Relaxed structures: P63/mmc Ti2AlN(0001) on R-3m Ba2NF(0001)

7 cells of Ti2AlN(0001) on 4 of Ba2NF(0001), with [41-50] along [1-210]; the film is strained by +1.0% and +1.0% in the plane and −0.5% along its normal. The learned potential PET-MAD placed the film on the substrate, for up to three pairs of terminations. DFT then relaxed up to 6 Å on each side of the interface, with the rest of the substrate held and the rest of the film rigid, and the same atoms of each slab alone.

The interface (14 Al, 32 Ba, 16 F, 30 N and 28 Ti atoms), relaxed in r2SCAN+rVV10:
120
Lattice="-7.9535 0 0 3.9768 -6.888 0 0 0 53.76" pbc="T T F"
F -0.02 -4.599 7.442
F -2.008 -1.155 7.442
Ba 1.927 -5.778 8.704
Ba -0.062 -2.334 8.704
Ba -1.95 -5.724 8.796
Ba -3.938 -2.28 8.796
N -2.002 -3.446 10.187
N -3.991 -0.003 10.187
N 3.967 -6.882 10.419
N 1.979 -3.438 10.419
Ba -4.001 -4.602 11.803
Ba 0.028 -4.571 11.761
Ba -5.99 -1.158 11.803
Ba -1.96 -1.127 11.761
F -1.988 -5.74 13.664
F 1.988 -5.74 13.664
F -3.977 -2.296 13.664
F 0 -2.296 13.664
Ba -1.988 -3.444 15.446
Ba 1.988 -3.444 15.446
Ba -3.977 0 15.446
Ba 0 0 15.446
N -3.977 -4.592 16.949
N 0 -4.592 16.949
N -5.965 -1.148 16.949
N -1.988 -1.148 16.949
Ba -1.988 -5.74 18.451
Ba 1.988 -5.74 18.451
Ba -3.977 -2.296 18.451
Ba 0 -2.296 18.451
F -1.988 -3.444 20.233
F 1.988 -3.444 20.233
F -3.977 0 20.233
F 0 0 20.233
Ba -3.977 -4.592 22.016
Ba 0 -4.592 22.016
Ba -5.965 -1.148 22.016
Ba -1.988 -1.148 22.016
N -1.988 -5.74 23.518
N 1.988 -5.74 23.518
N -3.977 -2.296 23.518
N 0 -2.296 23.518
Ba -1.988 -3.444 25.02
Ba 1.988 -3.444 25.02
Ba -3.977 0 25.02
Ba 0 0 25.02
F -3.977 -4.592 26.803
F 0 -4.592 26.803
F -5.965 -1.148 26.803
F -1.988 -1.148 26.803
Ba -2.003 -5.745 28.598
Ba 1.974 -5.745 28.608
Ba -3.992 -2.301 28.58
Ba -0.015 -2.297 28.602
N 3.959 -6.864 30.112
N 1.972 -3.453 30.095
N -1.994 -3.435 30.061
N -3.988 -0.024 30.089
Ba -3.987 -4.57 31.593
Ba -0.028 -4.59 31.601
Ba -2.024 -1.157 31.599
Ba -5.984 -1.144 31.595
F 1.873 -5.681 33.753
F 0.041 -0.664 33.783
Ti -4.393 -5.913 35.119
Ti -1.592 -4.917 35.116
Ti 1.257 -3.972 35.106
Ti -3.833 -2.956 35.101
Ti -1.02 -2.051 35.108
Ti -6.099 -1.023 35.104
Ti -3.322 -0.041 35.108
N -2.708 -6.271 36.214
N 0.132 -5.287 36.205
N -4.986 -4.293 36.209
N -2.152 -3.317 36.24
N 0.697 -2.325 36.203
N -4.418 -1.353 36.233
N -1.575 -0.362 36.183
Ti -1.012 -6.596 37.367
Ti 1.837 -5.618 37.371
Ti -3.284 -4.632 37.37
Ti -0.429 -3.646 37.373
Ti -5.55 -2.663 37.364
Ti -2.709 -1.669 37.373
Ti 0.13 -0.699 37.371
Al -4.414 -5.948 39.601
Al -1.574 -4.964 39.601
Al 1.267 -3.98 39.601
Al -3.846 -2.996 39.601
Al -1.006 -2.012 39.601
Al -6.119 -1.028 39.601
Al -3.278 -0.044 39.601
Ti -1.008 -6.604 41.799
Ti 1.833 -5.62 41.799
Ti -3.28 -4.637 41.799
Ti -0.44 -3.653 41.799
Ti -5.553 -2.669 41.799
Ti -2.712 -1.685 41.799
Ti 0.129 -0.701 41.799
N -2.713 -6.275 42.944
N 0.128 -5.292 42.944
N -4.985 -4.308 42.944
N -2.145 -3.323 42.944
N 0.696 -2.34 42.944
N -4.417 -1.355 42.944
N -1.577 -0.371 42.944
Ti -4.417 -5.947 44.108
Ti -1.576 -4.963 44.108
Ti 1.265 -3.979 44.108
Ti -3.848 -2.995 44.108
Ti -1.008 -2.011 44.108
Ti -6.121 -1.027 44.108
Ti -3.28 -0.043 44.108
Al -1.008 -6.594 46.331
Al 1.833 -5.61 46.331
Al -3.28 -4.626 46.331
Al -0.44 -3.642 46.331
Al -5.553 -2.658 46.331
Al -2.712 -1.674 46.331
Al 0.128 -0.69 46.331

The strained slab of P63/mmc Ti2AlN(0001) alone (14 Al, 14 N and 28 Ti atoms), relaxed in r2SCAN+rVV10:
56
Lattice="-7.9535 0 0 3.9768 -6.888 0 0 0 25.6" pbc="T T F"
Ti -4.455 -5.921 7.179
Ti -1.615 -4.938 7.179
Ti 1.226 -3.953 7.179
Ti -3.887 -2.969 7.179
Ti -1.047 -1.985 7.179
Ti -6.16 -1.001 7.179
Ti -3.319 -0.017 7.179
N -2.742 -6.253 8.294
N 0.098 -5.268 8.294
N -5.014 -4.285 8.294
N -2.174 -3.3 8.294
N 0.667 -2.317 8.294
N -4.446 -1.333 8.294
N -1.606 -0.348 8.294
Ti -1.032 -6.58 9.45
Ti 1.809 -5.596 9.451
Ti -3.304 -4.612 9.451
Ti -0.464 -3.628 9.451
Ti -5.577 -2.644 9.451
Ti -2.736 -1.66 9.45
Ti 0.104 -0.676 9.451
Al -4.443 -5.931 11.682
Al -1.602 -4.947 11.682
Al 1.238 -3.963 11.682
Al -3.875 -2.979 11.682
Al -1.034 -1.995 11.682
Al -6.147 -1.011 11.682
Al -3.307 -0.027 11.682
Ti -1.036 -6.587 13.879
Ti 1.804 -5.603 13.879
Ti -3.309 -4.619 13.879
Ti -0.468 -3.635 13.879
Ti -5.581 -2.651 13.879
Ti -2.741 -1.667 13.879
Ti 0.1 -0.683 13.879
N -2.741 -6.258 15.025
N 0.099 -5.274 15.025
N -5.014 -4.29 15.025
N -2.173 -3.306 15.025
N 0.667 -2.322 15.025
N -4.446 -1.338 15.025
N -1.605 -0.354 15.025
Ti -4.445 -5.93 16.188
Ti -1.604 -4.946 16.188
Ti 1.236 -3.962 16.188
Ti -3.877 -2.978 16.188
Ti -1.036 -1.994 16.188
Ti -6.149 -1.01 16.188
Ti -3.309 -0.026 16.188
Al -1.036 -6.576 18.411
Al 1.804 -5.592 18.411
Al -3.309 -4.608 18.411
Al -0.468 -3.624 18.411
Al -5.581 -2.64 18.411
Al -2.74 -1.656 18.411
Al 0.1 -0.672 18.411

The interface (14 Al, 32 Ba, 16 F, 30 N and 28 Ti atoms), relaxed in r2SCAN+rVV10:
120
Lattice="-7.9535 0 0 3.9768 -6.888 0 0 0 53.76" pbc="T T F"
F -0.02 -4.599 7.452
F -2.008 -1.155 7.452
Ba 1.927 -5.778 8.714
Ba -0.062 -2.334 8.714
Ba -1.95 -5.724 8.807
Ba -3.938 -2.28 8.807
N -2.002 -3.446 10.198
N -3.991 -0.003 10.198
N 3.967 -6.882 10.43
N 1.979 -3.438 10.43
Ba -4.001 -4.602 11.814
Ba 0.028 -4.571 11.772
Ba -5.99 -1.158 11.814
Ba -1.96 -1.127 11.772
F -1.988 -5.74 13.674
F 1.988 -5.74 13.674
F -3.977 -2.296 13.674
F 0 -2.296 13.674
Ba -1.988 -3.444 15.457
Ba 1.988 -3.444 15.457
Ba -3.977 0 15.457
Ba 0 0 15.457
N -3.977 -4.592 16.959
N 0 -4.592 16.959
N -5.965 -1.148 16.959
N -1.988 -1.148 16.959
Ba -1.988 -5.74 18.461
Ba 1.988 -5.74 18.461
Ba -3.977 -2.296 18.461
Ba 0 -2.296 18.461
F -1.988 -3.444 20.244
F 1.988 -3.444 20.244
F -3.977 0 20.244
F 0 0 20.244
Ba -3.977 -4.592 22.026
Ba 0 -4.592 22.026
Ba -5.965 -1.148 22.026
Ba -1.988 -1.148 22.026
N -1.988 -5.74 23.529
N 1.988 -5.74 23.529
N -3.977 -2.296 23.529
N 0 -2.296 23.529
Ba -1.988 -3.444 25.031
Ba 1.988 -3.444 25.031
Ba -3.977 0 25.031
Ba 0 0 25.031
F -3.977 -4.592 26.813
F 0 -4.592 26.813
F -5.965 -1.148 26.813
F -1.988 -1.148 26.813
Ba -1.96 -5.778 28.623
Ba 1.999 -5.771 28.611
Ba -3.963 -2.321 28.601
Ba 0.011 -2.317 28.62
N -0.012 -6.872 30.041
N 1.991 -3.47 30.051
N -1.97 -3.417 30.147
N -7.916 -0.051 30.171
Ba -3.926 -4.645 31.61
Ba 0.04 -4.592 31.633
Ba -5.948 -1.242 31.639
Ba -1.995 -1.176 31.619
F 2.11 -3.86 33.325
F -0.036 -2.177 33.281
Al -3.452 -6.074 35.089
Al 2.158 -4.088 35.086
Al -2.954 -3.01 35.088
Al -0.154 -2.094 35.064
Al -2.383 -0.089 35.134
Al -0.723 -5.096 35.154
Al -5.075 -1.014 35.156
Ti 0.473 -3.745 37.244
Ti 2.758 -5.699 37.299
Ti -2.374 -4.719 37.328
Ti -4.641 -2.743 37.286
Ti -1.805 -1.766 37.295
Ti -6.904 -0.787 37.273
Ti -0.087 -6.691 37.355
N -1.813 -6.36 38.479
N 1.041 -5.356 38.472
N -4.082 -4.383 38.464
N -1.229 -3.401 38.463
N -6.353 -2.428 38.45
N -3.509 -1.446 38.481
N -0.662 -0.451 38.46
Ti -3.516 -6.024 39.624
Ti -0.67 -5.031 39.625
Ti 2.163 -4.047 39.612
Ti -2.949 -3.068 39.627
Ti -0.105 -2.085 39.605
Ti -5.226 -1.101 39.63
Ti -2.372 -0.117 39.63
Al -0.102 -6.685 41.838
Al 2.739 -5.702 41.838
Al -2.374 -4.718 41.838
Al 0.467 -3.733 41.838
Al -4.647 -2.749 41.838
Al -1.806 -1.766 41.838
Al -6.919 -0.781 41.838
Ti -3.508 -6.033 44.059
Ti -0.667 -5.049 44.059
Ti 2.173 -4.065 44.059
Ti -2.94 -3.081 44.059
Ti -0.099 -2.097 44.059
Ti -5.212 -1.113 44.059
Ti -2.372 -0.129 44.059
N -1.804 -6.36 45.193
N 1.036 -5.376 45.193
N -4.077 -4.392 45.193
N -1.236 -3.408 45.193
N -6.349 -2.424 45.193
N -3.509 -1.44 45.193
N -0.668 -0.456 45.193
Ti -0.094 -6.691 46.331
Ti 2.747 -5.707 46.331
Ti -2.366 -4.723 46.331
Ti 0.474 -3.739 46.331
Ti -4.639 -2.755 46.331
Ti -1.798 -1.771 46.331
Ti -6.911 -0.787 46.331

The strained slab of P63/mmc Ti2AlN(0001) alone (14 Al, 14 N and 28 Ti atoms), relaxed in r2SCAN+rVV10:
56
Lattice="-7.9535 0 0 3.9768 -6.888 0 0 0 25.6" pbc="T T F"
Al -3.491 -6.032 7.178
Al -0.651 -5.048 7.178
Al 2.19 -4.064 7.178
Al -2.924 -3.08 7.178
Al -0.083 -2.096 7.178
Al -5.196 -1.112 7.178
Al -2.355 -0.129 7.178
Ti -0.086 -6.694 9.381
Ti 2.754 -5.71 9.381
Ti -2.359 -4.726 9.381
Ti 0.482 -3.742 9.381
Ti -4.631 -2.758 9.381
Ti -1.791 -1.774 9.381
Ti -6.904 -0.79 9.381
N -1.796 -6.363 10.556
N 1.044 -5.379 10.556
N -4.069 -4.395 10.556
N -1.228 -3.411 10.556
N -6.341 -2.427 10.556
N -3.501 -1.443 10.556
N -0.66 -0.459 10.556
Ti -3.502 -6.027 11.706
Ti -0.662 -5.043 11.706
Ti 2.179 -4.059 11.706
Ti -2.934 -3.075 11.706
Ti -0.094 -2.091 11.706
Ti -5.207 -1.107 11.706
Ti -2.366 -0.123 11.706
Al -0.09 -6.693 13.919
Al 2.751 -5.709 13.919
Al -2.362 -4.725 13.919
Al 0.478 -3.741 13.919
Al -4.635 -2.757 13.919
Al -1.794 -1.773 13.919
Al -6.907 -0.789 13.919
Ti -3.496 -6.041 16.14
Ti -0.656 -5.057 16.14
Ti 2.185 -4.073 16.14
Ti -2.928 -3.089 16.14
Ti -0.088 -2.105 16.14
Ti -5.2 -1.121 16.14
Ti -2.36 -0.137 16.14
N -1.793 -6.368 17.274
N 1.048 -5.384 17.274
N -4.065 -4.4 17.274
N -1.225 -3.416 17.274
N -6.338 -2.432 17.274
N -3.497 -1.448 17.274
N -0.656 -0.464 17.274
Ti -0.082 -6.699 18.412
Ti 2.759 -5.714 18.412
Ti -2.354 -4.731 18.412
Ti 0.486 -3.746 18.412
Ti -4.627 -2.762 18.412
Ti -1.786 -1.778 18.412
Ti -6.899 -0.794 18.412
